Relaxed structures from a DFT study of Ni(CH2CCH2) adsorbed on Si-terminated NiSi2(111)

They can include metastable forms and reference structures, such as a clean host or a free molecule. Learned potentials proposed many of the starting structures, and made any amorphous part.

A slab (C3H4Ni37Si72), relaxed in rev-vdW-DF2 with the first 54 atoms held:
116
Lattice="11.5344 0 0 -5.7672 9.9891 0 0 0 27.5" pbc="T T F"
Si 0 2.22 6
Si 3.845 2.22 6
Si 7.69 2.22 6
Si -1.922 5.55 6
Si 1.922 5.55 6
Si 5.767 5.55 6
Si -3.845 8.879 6
Si 0 8.879 6
Si 3.845 8.879 6
Ni 1.922 1.11 6.785
Ni 5.767 1.11 6.785
Ni 9.612 1.11 6.785
Ni 0 4.44 6.785
Ni 3.845 4.44 6.785
Ni 7.69 4.44 6.785
Ni -1.922 7.769 6.785
Ni 1.922 7.769 6.785
Ni 5.767 7.769 6.785
Si 0 0 7.57
Si 3.845 0 7.57
Si 7.69 0 7.57
Si -1.922 3.33 7.57
Si 1.922 3.33 7.57
Si 5.767 3.33 7.57
Si -3.845 6.659 7.57
Si 0 6.659 7.57
Si 3.845 6.659 7.57
Si 1.922 1.11 9.139
Si 5.767 1.11 9.139
Si 9.612 1.11 9.139
Si 0 4.44 9.139
Si 3.845 4.44 9.139
Si 7.69 4.44 9.139
Si -1.922 7.769 9.139
Si 1.922 7.769 9.139
Si 5.767 7.769 9.139
Ni 0 0 9.924
Ni 3.845 0 9.924
Ni 7.69 0 9.924
Ni -1.922 3.33 9.924
Ni 1.922 3.33 9.924
Ni 5.767 3.33 9.924
Ni -3.845 6.659 9.924
Ni 0 6.659 9.924
Ni 3.845 6.659 9.924
Si 0 2.22 10.709
Si 3.845 2.22 10.709
Si 7.69 2.22 10.709
Si -1.922 5.55 10.709
Si 1.922 5.55 10.709
Si 5.767 5.55 10.709
Si -3.845 8.879 10.709
Si 0 8.879 10.709
Si 3.845 8.879 10.709
Si 1.969 3.314 12.277
Si 5.793 3.305 12.279
Si 9.627 3.3 12.267
Si 3.896 6.639 12.277
Si 0.037 6.654 12.266
Si 7.682 6.653 12.265
Si -5.73 9.969 12.279
Si -1.892 9.977 12.281
Si 1.963 9.96 12.286
Ni -1.934 5.548 12.982
Ni 1.979 5.547 13.048
Ni 0.032 2.2 13.057
Ni 3.876 2.203 13.069
Ni 7.724 2.194 13.065
Ni 5.797 5.511 13.111
Ni -3.815 8.86 13.079
Ni 0.033 8.852 13.067
Ni 3.903 8.851 13.08
Si 0.02 4.446 13.67
Si 1.962 1.094 13.86
Si 5.795 1.089 13.86
Si 9.65 1.082 13.854
Si 3.868 4.406 13.912
Si 7.717 4.4 13.88
Si 5.818 7.729 13.909
Si -1.894 7.756 13.856
Si 1.976 7.758 13.871
Si -1.936 5.543 15.27
Si 0.057 2.224 15.431
Si 0.075 8.839 15.447
Si 3.913 2.176 15.48
Si 7.737 2.155 15.46
Si 2.003 5.533 15.453
Si 5.82 5.463 15.515
Si 3.956 8.825 15.466
Si -3.799 8.856 15.472
Ni 0.009 4.529 15.861
Ni 5.831 1.048 16.169
Ni 1.963 1.107 16.164
Ni 9.697 1.05 16.152
Ni 3.847 4.364 16.248
Ni 7.778 4.358 16.203
Ni 5.863 7.684 16.24
Ni -1.878 7.752 16.166
Ni 2.042 7.755 16.193
Si -1.757 3.23 16.916
Si 3.913 6.59 16.938
Si 0.129 6.709 16.886
Si -5.693 9.946 16.922
Si -1.888 9.986 16.908
Si 2.003 9.97 16.902
Si 5.817 3.272 16.96
Si 1.751 3.355 16.973
Si -3.753 6.602 17.001
Ni -1.69 5.574 17.555
C -0.837 3.823 18.471
C 0.685 3.614 18.62
H 1.125 4.467 19.172
H 0.833 2.718 19.252
C -1.559 4.564 19.412
H 8.904 4.406 19.555
H -1.035 5.07 20.23

A slab (C3H4Ni37Si72), relaxed in rev-vdW-DF2 with the first 54 atoms held:
116
Lattice="11.5344 0 0 -5.7672 9.9891 0 0 0 27.5" pbc="T T F"
Si 0 2.22 6
Si 3.845 2.22 6
Si 7.69 2.22 6
Si -1.922 5.55 6
Si 1.922 5.55 6
Si 5.767 5.55 6
Si -3.845 8.879 6
Si 0 8.879 6
Si 3.845 8.879 6
Ni 1.922 1.11 6.785
Ni 5.767 1.11 6.785
Ni 9.612 1.11 6.785
Ni 0 4.44 6.785
Ni 3.845 4.44 6.785
Ni 7.69 4.44 6.785
Ni -1.922 7.769 6.785
Ni 1.922 7.769 6.785
Ni 5.767 7.769 6.785
Si 0 0 7.57
Si 3.845 0 7.57
Si 7.69 0 7.57
Si -1.922 3.33 7.57
Si 1.922 3.33 7.57
Si 5.767 3.33 7.57
Si -3.845 6.659 7.57
Si 0 6.659 7.57
Si 3.845 6.659 7.57
Si 1.922 1.11 9.139
Si 5.767 1.11 9.139
Si 9.612 1.11 9.139
Si 0 4.44 9.139
Si 3.845 4.44 9.139
Si 7.69 4.44 9.139
Si -1.922 7.769 9.139
Si 1.922 7.769 9.139
Si 5.767 7.769 9.139
Ni 0 0 9.924
Ni 3.845 0 9.924
Ni 7.69 0 9.924
Ni -1.922 3.33 9.924
Ni 1.922 3.33 9.924
Ni 5.767 3.33 9.924
Ni -3.845 6.659 9.924
Ni 0 6.659 9.924
Ni 3.845 6.659 9.924
Si 0 2.22 10.709
Si 3.845 2.22 10.709
Si 7.69 2.22 10.709
Si -1.922 5.55 10.709
Si 1.922 5.55 10.709
Si 5.767 5.55 10.709
Si -3.845 8.879 10.709
Si 0 8.879 10.709
Si 3.845 8.879 10.709
Si -1.897 3.305 12.28
Si 1.945 3.306 12.28
Si 5.804 3.305 12.273
Si -3.803 6.647 12.26
Si 0.026 6.648 12.273
Si 3.872 6.649 12.273
Si -5.742 9.967 12.28
Si -1.887 9.962 12.273
Si 1.954 9.971 12.282
Ni 5.824 5.544 13.023
Ni 0.027 2.195 13.064
Ni 3.879 2.179 13.054
Ni 7.716 2.199 13.071
Ni -1.89 5.53 13.058
Ni 1.937 5.54 13.053
Ni -3.81 8.857 13.059
Ni 0.035 8.86 13.079
Ni 3.875 8.854 13.071
Si 3.885 4.423 13.71
Si 1.953 1.083 13.853
Si 5.804 1.087 13.882
Si 9.637 1.082 13.872
Si 0.028 4.415 13.852
Si 7.723 4.42 13.856
Si -1.889 7.746 13.86
Si 1.958 7.748 13.884
Si 5.804 7.745 13.858
Si -1.888 5.505 15.439
Si 5.809 5.508 15.397
Si -3.809 8.834 15.439
Si 0.032 2.172 15.464
Si 3.904 2.155 15.457
Si 7.731 2.186 15.476
Si 1.951 5.533 15.456
Si 3.893 8.834 15.476
Si 0.064 8.851 15.469
Ni 3.86 4.384 15.903
Ni 1.962 1.058 16.15
Ni 0.03 4.399 16.149
Ni 5.823 1.089 16.204
Ni 9.657 1.07 16.177
Ni 7.723 4.399 16.163
Ni -1.877 7.729 16.164
Ni 1.99 7.729 16.206
Ni 5.806 7.719 16.165
Si -1.887 3.302 16.9
Si 1.967 3.291 16.913
Si -3.817 6.612 16.873
Si 0.044 6.613 16.884
Si -5.718 9.939 16.9
Si -1.885 9.953 16.884
Si 1.97 9.953 16.919
Si 5.716 3.389 17.006
Si 3.925 6.493 17.007
Ni 4.135 4.544 18.304
C 2.479 3.592 18.751
H 3.764 1.822 18.864
H 1.591 5.592 18.855
C 3.539 2.807 19.278
C 2.33 4.905 19.273
H 3.87 2.961 20.313
H 2.629 5.118 20.307
